Relaxed structures from a DFT study of gaseous PCl2; name: phosphorus dichloride

They can include metastable forms and fragments. An ion may have rearranged or come apart. Learned potentials proposed many of the starting structures.

The neutral form of PCl2 (2 Cl and 1 P atoms, doublet), relaxed in ωB97X-D3(BJ):
3
pbc="F F F"
P -0.355 0.476 -0.614
Cl -0.974 0.177 1.294
Cl 1.329 -0.653 -0.68

The cation of PCl2 (2 Cl and 1 P atoms, charge +1, singlet), relaxed in ωB97X-D3(BJ):
3
pbc="F F F"
P -0.324 0.442 -0.558
Cl -0.951 0.194 1.254
Cl 1.275 -0.636 -0.696

The anion of PCl2 (2 Cl and 1 P atoms, charge -1, singlet), relaxed in ωB97X-D3(BJ):
3
pbc="F F F"
P -0.878 0.239 -0.215
Cl 0.938 1.381 -0.261
Cl -0.06 -1.62 0.477
